Relaxed crystal structures

PbTa2PS2 (P-6m2), relaxed in r2SCAN:
{"group": "P-6m2", "cell": {"a": 3.346, "c": 12.273}, "sites": [["P", "1a", 0, 0, 0], ["Ta", "2h", "1/3", "2/3", 0.1331], ["S", "2g", 0, 0, 0.2602], ["Pb", "1b", 0, 0, 0.5]]}

Ta4PbC2PS2 (P-6m2), relaxed in r2SCAN:
{"group": "P-6m2", "cell": {"a": 3.318, "c": 17.14}, "sites": [["P", "1a", 0, 0, 0], ["Ta", "2h", "1/3", "2/3", 0.0998], ["C", "2i", "2/3", "1/3", 0.1665], ["Ta", "2g", 0, 0, 0.2326], ["S", "2h", "1/3", "2/3", 0.3268], ["Pb", "1d", "1/3", "2/3", 0.5]]}

Ta4HgC2PS2 (P-6m2), relaxed in r2SCAN:
{"group": "P-6m2", "cell": {"a": 3.291, "c": 18.027}, "sites": [["P", "1a", 0, 0, 0], ["Ta", "2h", "1/3", "2/3", 0.0954], ["C", "2i", "2/3", "1/3", 0.1596], ["Ta", "2g", 0, 0, 0.2238], ["S", "2h", "1/3", "2/3", 0.3127], ["Hg", "1d", "1/3", "2/3", 0.5]]}

HgTa2PS2 (P-6m2), relaxed in r2SCAN:
{"group": "P-6m2", "cell": {"a": 3.298, "c": 12.785}, "sites": [["P", "1a", 0, 0, 0], ["Ta", "2h", "1/3", "2/3", 0.1304], ["S", "2g", 0, 0, 0.253], ["Hg", "1b", 0, 0, 0.5]]}

Ta4HgC2PS2 (P-6m2), relaxed in r2SCAN:
{"group": "P-6m2", "cell": {"a": 3.242, "c": 18.259}, "sites": [["P", "1a", 0, 0, 0], ["Ta", "2h", "1/3", "2/3", 0.0952], ["C", "2i", "2/3", "1/3", 0.1588], ["Ta", "2g", 0, 0, 0.2269], ["S", "2i", "2/3", "1/3", 0.3166], ["Hg", "1f", "2/3", "1/3", 0.5]]}

Ta2CS2 (R-3m), relaxed in r2SCAN:
{"group": "R-3m", "cell": {"a": 3.223, "c": 27.23}, "sites": [["C", "3a", 0, 0, 0], ["Ta", "6c", 0, 0, 0.288], ["S", "6c", 0, 0, 0.1057]]}

CsTa16C8P4S8 (P-6m2), relaxed in r2SCAN:
{"group": "P-6m2", "cell": {"a": 6.602, "c": 17.222}, "sites": [["P", "1e", "2/3", "1/3", 0], ["P", "3j", 0.1666, 0.8334, 0], ["Ta", "2h", "1/3", "2/3", 0.0999], ["Ta", "6n", 0.8332, 0.1668, 0.0998], ["C", "2g", 0, 0, 0.1668], ["C", "6n", 0.5, 0.5, 0.1666], ["Ta", "2i", "2/3", "1/3", 0.2329], ["Ta", "6n", 0.1671, 0.8329, 0.2332], ["S", "2h", "1/3", "2/3", 0.3271], ["S", "6n", 0.8327, 0.1673, 0.3265], ["Cs", "1b", 0, 0, 0.5]]}

CsTa16C8P4Se8 (P-6m2), relaxed in r2SCAN:
{"group": "P-6m2", "cell": {"a": 6.656, "c": 17.723}, "sites": [["P", "1e", "2/3", "1/3", 0], ["P", "3j", 0.1667, 0.8333, 0], ["Ta", "2h", "1/3", "2/3", 0.0967], ["Ta", "6n", 0.8333, 0.1667, 0.0966], ["C", "2g", 0, 0, 0.1615], ["C", "6n", 0.5001, 0.4999, 0.1613], ["Ta", "2i", "2/3", "1/3", 0.2244], ["Ta", "6n", 0.1671, 0.8329, 0.2246], ["Se", "2h", "1/3", "2/3", 0.3251], ["Se", "6n", 0.8327, 0.1673, 0.3244], ["Cs", "1b", 0, 0, 0.5]]}

CsNb16C8P4Se8 (P-6m2), relaxed in r2SCAN:
{"group": "P-6m2", "cell": {"a": 6.671, "c": 17.81}, "sites": [["P", "1e", "2/3", "1/3", 0], ["P", "3j", 0.1667, 0.8333, 0], ["Nb", "2h", "1/3", "2/3", 0.0969], ["Nb", "6n", 0.8333, 0.1667, 0.0969], ["C", "2g", 0, 0, 0.1615], ["C", "6n", 0.5, 0.5, 0.1613], ["Nb", "2i", "2/3", "1/3", 0.2252], ["Nb", "6n", 0.167, 0.833, 0.2254], ["Se", "2h", "1/3", "2/3", 0.3259], ["Se", "6n", 0.8327, 0.1673, 0.3253], ["Cs", "1b", 0, 0, 0.5]]}

CsHf8Ta8C8P4Se8 (P-6m2), relaxed in r2SCAN:
{"group": "P-6m2", "cell": {"a": 6.727, "c": 17.952}, "sites": [["P", "1e", "2/3", "1/3", 0], ["P", "3j", 0.1667, 0.8333, 0], ["Ta", "2h", "1/3", "2/3", 0.0944], ["Ta", "6n", 0.8334, 0.1666, 0.0944], ["C", "2g", 0, 0, 0.1598], ["C", "6n", 0.4999, 0.5001, 0.1596], ["Hf", "2i", "2/3", "1/3", 0.23], ["Hf", "6n", 0.1668, 0.8332, 0.2304], ["Se", "2h", "1/3", "2/3", 0.3301], ["Se", "6n", 0.8324, 0.1676, 0.3294], ["Cs", "1b", 0, 0, 0.5]]}

CsTi8Ta8C8P4Se8 (P-6m2), relaxed in r2SCAN:
{"group": "P-6m2", "cell": {"a": 6.57, "c": 17.712}, "sites": [["P", "1e", "2/3", "1/3", 0], ["P", "3j", 0.1667, 0.8333, 0], ["Ti", "2h", "1/3", "2/3", 0.0936], ["Ti", "6n", 0.8334, 0.1666, 0.0936], ["C", "2g", 0, 0, 0.1584], ["C", "6n", 0.5, 0.5, 0.1582], ["Ta", "2i", "2/3", "1/3", 0.2232], ["Ta", "6n", 0.1669, 0.8331, 0.2234], ["Se", "2h", "1/3", "2/3", 0.3243], ["Se", "6n", 0.8327, 0.1673, 0.3237], ["Cs", "1b", 0, 0, 0.5]]}

CsTa16C8P4O2Se6 (P-6m2), relaxed in r2SCAN:
{"group": "P-6m2", "cell": {"a": 6.587, "c": 17.812}, "sites": [["P", "1e", "2/3", "1/3", 0], ["P", "3j", 0.1651, 0.8349, 0], ["Ta", "2h", "1/3", "2/3", 0.0943], ["Ta", "6n", 0.8365, 0.1635, 0.0972], ["C", "2g", 0, 0, 0.1647], ["C", "6n", 0.4995, 0.5005, 0.1607], ["Ta", "2i", "2/3", "1/3", 0.225], ["Ta", "6n", 0.1707, 0.8293, 0.2259], ["O", "2h", "1/3", "2/3", 0.283], ["Se", "6n", 0.8324, 0.1676, 0.3258], ["Cs", "1b", 0, 0, 0.5]]}

CsTa16C8P4Se8 (P3m1), relaxed in r2SCAN:
{"group": "P3m1", "cell": {"a": 6.616, "c": 17.845}, "sites": [["P", "1c", "2/3", "1/3", 0], ["P", "3d", 0.1667, 0.8333, 0], ["Ta", "1b", "1/3", "2/3", 0.0944], ["Ta", "3d", 0.8332, 0.1668, 0.0941], ["C", "1a", 0, 0, 0.1591], ["C", "3d", 0.5, 0.5, 0.1591], ["Ta", "1c", "2/3", "1/3", 0.2261], ["Ta", "3d", 0.1661, 0.8339, 0.226], ["Se", "1a", 0, 0, 0.3269], ["Se", "3d", 0.4993, 0.5007, 0.3261], ["Cs", "1c", "2/3", "1/3", 0.5008], ["Se", "1b", "1/3", "2/3", 0.675], ["Se", "3d", 0.834, 0.166, 0.6756], ["Ta", "1c", "2/3", "1/3", 0.7749], ["Ta", "3d", 0.1671, 0.8329, 0.7749], ["C", "1a", 0, 0, 0.8379], ["C", "3d", 0.5, 0.5, 0.8382], ["Ta", "1b", "1/3", "2/3", 0.9019], ["Ta", "3d", 0.8334, 0.1666, 0.9018]]}
